Relaxed structures from a DFT study of a 4-layer stack of WS2 in AbA BcB CaC BcB stacking; sites lettered from the bottom, anions in capitals

They can include metastable forms, forms that only their symmetry keeps from distorting, and reference structures, such as a clean host or a free molecule. Many lattices were held, and may come from another functional.

A free-standing sheet (8 S and 4 W atoms), relaxed in r2SCAN+rVV10:
12
Lattice="2.7482 -1.5867 0 2.7482 1.5867 0 0 0 37" pbc="T T F"
S 0 0 7.55
W 1.832 0 9.115
S 0 0 10.68
S 1.832 0 13.81
W 3.664 0 15.374
S 1.832 0 16.939
S 3.664 0 20.061
W 0 0 21.626
S 3.664 0 23.19
S 1.832 0 26.32
W 3.664 0 27.885
S 1.832 0 29.45

A free-standing sheet (8 S and 4 W atoms), relaxed in rev-vdW-DF2:
12
Lattice="2.7455 -1.5851 0 2.7455 1.5851 0 0 0 37" pbc="T T F"
S 0 0 7.607
W 1.83 0 9.186
S 0 0 10.765
S 1.83 0 13.817
W 3.661 0 15.395
S 1.83 0 16.975
S 3.661 0 20.025
W 0 0 21.604
S 3.661 0 23.183
S 1.83 0 26.235
W 3.661 0 27.814
S 1.83 0 29.393

A free-standing sheet (8 S and 4 W atoms), relaxed in optB86b-vdW:
12
Lattice="2.7439 -1.5842 0 2.7439 1.5842 0 0 0 37" pbc="T T F"
S 0 0 7.583
W 1.829 0 9.162
S 0 0 10.742
S 1.829 0 13.809
W 3.659 0 15.388
S 1.829 0 16.968
S 3.659 0 20.032
W 0 0 21.612
S 3.659 0 23.191
S 1.829 0 26.258
W 3.659 0 27.838
S 1.829 0 29.417

A free-standing sheet (8 S and 4 W atoms), relaxed in LDA:
12
Lattice="2.7114 -1.5654 0 2.7114 1.5654 0 0 0 37" pbc="T T F"
S 0 0 7.831
W 1.808 0 9.395
S 0 0 10.962
S 1.808 0 13.898
W 3.615 0 15.464
S 1.808 0 17.03
S 3.615 0 19.97
W 0 0 21.536
S 3.615 0 23.102
S 1.808 0 26.038
W 3.615 0 27.605
S 1.808 0 29.169
